Relaxed structures: Pm-3m CoAl(110) on R-3m KSmS2(0001)

5 cells of CoAl(110) on 4 of KSmS2(0001), with [1-10] along [1-210]; the film is strained by +3.3% and +1.2% in the plane and −0.5% along its normal. The learned potential PET-MAD placed the film on the substrate, for up to three pairs of terminations. DFT then relaxed up to 6 Å on each side of the interface, with the rest of the substrate held and the rest of the film rigid, and the same atoms of each slab alone.

The interface (30 Al, 30 Co, 12 K, 24 S and 12 Sm atoms), relaxed in r2SCAN+rVV10:
108
Lattice="4.1143 0 0 0 14.2524 0 0 0 48" pbc="T T F"
K 2.057 3.595 6.921
K 2.057 10.722 6.921
S 4.114 2.396 8.731
S 4.114 9.523 8.731
S 2.056 5.921 8.777
S 2.056 13.048 8.777
Sm 2.056 1.159 10.169
Sm 4.11 4.771 10.234
Sm 2.056 8.286 10.169
Sm 4.11 11.898 10.234
S 4.113 0.022 11.655
S 2.056 3.542 11.655
S 4.113 7.148 11.655
S 2.056 10.668 11.655
K 0 2.375 13.773
K 2.057 5.939 13.773
K 0 9.502 13.773
K 2.057 13.065 13.773
S 2.057 1.188 15.898
S 0 4.751 15.898
S 2.057 8.314 15.898
S 0 11.877 15.898
Sm 0 0 17.416
Sm 2.057 3.563 17.416
Sm 0 7.126 17.416
Sm 2.057 10.689 17.416
S 0 2.375 18.934
S 2.057 5.939 18.934
S 0 9.502 18.934
S 2.057 13.065 18.934
K 2.057 1.188 21.059
K 0 4.751 21.059
K 2.057 8.314 21.059
K 0 11.877 21.059
S 2.056 3.582 23.142
S 2.056 10.706 23.134
S 4.112 14.235 23.143
S 4.113 7.103 23.151
Sm 4.112 2.361 24.646
Sm 4.112 9.486 24.642
Sm 2.055 5.96 24.714
Sm 2.055 13.087 24.699
S 2.055 1.206 26.129
S 2.055 8.34 26.13
S 4.112 4.731 26.169
S 4.111 11.861 26.155
K 2.054 3.536 28.072
K 2.051 10.685 28.06
Al 4.086 2.104 31.128
Al 4.086 4.944 31.125
Al 4.086 7.804 31.1
Al 4.086 13.495 31.099
Al 4.086 10.65 31.16
Co 2.029 0.676 31.262
Co 2.029 3.524 31.286
Co 2.029 6.372 31.265
Co 2.029 9.226 31.277
Co 2.029 12.073 31.279
Co 4.085 0.67 33.182
Al 2.028 2.095 33.162
Co 4.085 3.524 33.195
Al 2.028 4.952 33.162
Co 4.085 6.376 33.183
Al 2.028 7.797 33.157
Co 4.085 9.22 33.193
Al 2.028 10.649 33.167
Co 4.085 12.079 33.193
Al 2.028 13.503 33.156
Co 2.028 0.672 35.147
Al 4.085 2.097 35.14
Co 2.028 3.523 35.15
Al 4.085 4.95 35.141
Co 2.028 6.375 35.147
Al 4.085 7.797 35.141
Co 2.028 9.223 35.149
Al 4.085 10.65 35.142
Co 2.028 12.077 35.149
Al 4.085 13.502 35.141
Co 4.086 0.673 37.118
Al 2.028 2.098 37.125
Co 4.086 3.523 37.118
Al 2.028 4.949 37.125
Co 4.086 6.374 37.118
Al 2.028 7.799 37.125
Co 4.086 9.224 37.118
Al 2.028 10.65 37.125
Co 4.086 12.075 37.118
Al 2.028 13.5 37.125
Co 2.028 0.672 39.063
Al 4.084 2.098 39.105
Co 2.028 3.522 39.063
Al 4.084 4.948 39.105
Co 2.028 6.373 39.063
Al 4.084 7.799 39.105
Co 2.028 9.223 39.063
Al 4.084 10.649 39.105
Co 2.028 12.074 39.063
Al 4.084 13.5 39.105
Co 4.085 0.671 40.982
Co 4.085 3.522 40.982
Co 4.085 6.372 40.982
Co 4.085 9.223 40.982
Co 4.085 12.073 40.982
Al 2.027 2.098 41.121
Al 2.027 4.949 41.121
Al 2.027 7.799 41.121
Al 2.027 10.65 41.121
Al 2.027 13.5 41.121

The strained slab of Pm-3m CoAl(110) alone (30 Al and 30 Co atoms), relaxed in r2SCAN+rVV10:
60
Lattice="4.1143 0 0 0 14.2524 0 0 0 23.04" pbc="T T F"
Al 4.084 2.099 6.505
Al 4.084 4.949 6.505
Al 4.084 7.8 6.505
Al 4.084 10.65 6.505
Al 4.084 13.501 6.505
Co 2.027 0.673 6.656
Co 2.027 3.523 6.656
Co 2.026 6.374 6.656
Co 2.027 9.225 6.656
Co 2.027 12.075 6.656
Al 2.027 2.099 8.544
Al 2.027 4.949 8.544
Al 2.027 7.8 8.544
Al 2.027 10.65 8.544
Al 2.027 13.501 8.544
Co 4.084 0.673 8.574
Co 4.084 3.524 8.574
Co 4.084 6.374 8.574
Co 4.084 9.225 8.574
Co 4.084 12.075 8.574
Co 2.027 0.673 10.534
Al 4.084 2.099 10.527
Co 2.027 3.524 10.534
Al 4.084 4.949 10.527
Co 2.027 6.374 10.534
Al 4.084 7.8 10.527
Co 2.027 9.225 10.534
Al 4.084 10.65 10.527
Co 2.027 12.075 10.534
Al 4.084 13.5 10.527
Co 4.084 0.673 12.504
Al 2.026 2.098 12.511
Co 4.084 3.524 12.504
Al 2.026 4.949 12.511
Co 4.084 6.374 12.504
Al 2.026 7.799 12.511
Co 4.084 9.225 12.504
Al 2.026 10.65 12.511
Co 4.084 12.075 12.504
Al 2.026 13.5 12.511
Co 2.027 0.672 14.449
Co 2.027 3.523 14.449
Co 2.027 6.373 14.449
Co 2.027 9.224 14.449
Co 2.027 12.074 14.449
Al 4.082 2.098 14.49
Al 4.082 4.949 14.49
Al 4.082 7.799 14.49
Al 4.082 10.65 14.49
Al 4.082 13.5 14.49
Co 4.084 0.671 16.368
Co 4.084 3.522 16.368
Co 4.084 6.372 16.368
Co 4.084 9.223 16.368
Co 4.084 12.073 16.368
Al 2.026 2.099 16.507
Al 2.026 4.949 16.507
Al 2.026 7.8 16.507
Al 2.026 10.65 16.507
Al 2.026 13.501 16.507
